Hexagonal Hf6P2As from first principles

This crystal was built from Hf6Sb2As (P-62m; itself a constructed crystal) by replacing Sb by P.

How was it computed?
The geometry is from r2SCAN (our DFT code, 500 eV cutoff) under symmetry constraints. Values from the hybrid HSE06 (our DFT code), PBEsol (our DFT code) and the hybrid HISS+SOC (our DFT code) follow a separate relaxation.

Computing times, on virtual CPUs of a shared AMD EPYC server
Method | k-points | One run
r2SCAN (our DFT code) | 5×5×8 | 79 s on 1 CPU
PBEsol (our DFT code) | 5×5×8 | 41 s on 1 CPU
MS-B86bl (VASP) | 5×5×8 | not given
r2SCAN+SOC (our DFT code) | 5×5×8 | 97 s on 2 CPUs
HSE06 (our DFT code) | 5×5×8 | 76 s on 8 CPUs
HISS+SOC (our DFT code) | 5×5×8 | 5.6 min on 16 CPUs
One run is the wall time to compute the 9-atom cell from scratch, at fixed geometry with those k-points, plus any analysis of its bands, orbitals and charges, which differs between methods.

The formation energy's elemental references include orthorhombic P. HSE06 tends to make a metal's bands too wide and its moments too large, so a GGA is often nearer to measurement. HISS+SOC tends to make a metal's bands too wide and its moments too large, so a GGA is often nearer to measurement. HISS is a doubly range-separated hybrid on PBE, with exact exchange only at middle range. The density of states is a broadened average over interpolated bands, and can be 20% or more from the value at the Fermi level itself.

Where are the atoms?
Hexagonal, P-62m (No. 189), with a = 7.120 Å, c = 3.742 Å
As 1b (0, 0, 1/2)
P 2c (1/3, 2/3, 0)
Hf 3f (0, 0.7399, 0), 3g (0, 0.4122, 1/2)

What does the calculation predict?
Property | r2SCAN | HSE06 | PBEsol | HISS+SOC
Formation energy (eV/atom) | −0.903 | −0.914 | −0.899 | n/a
Volume per atom (Å³) | 18.25 | 18.27 | 17.85 | 18.08
Density of states at E_F (states/eV per atom) | 0.64 | 0.45 | 0.68 | 0.47
Highest phonon at Γ (cm⁻¹) | n/a | n/a | 316 | n/a

It has no band gap in r2SCAN, and the states at the Fermi level are mainly Hf d. It has none in HSE06 or HISS+SOC either.

What is known of its stability?
At 0 K, r2SCAN finds a vibration that is very soft or unstable.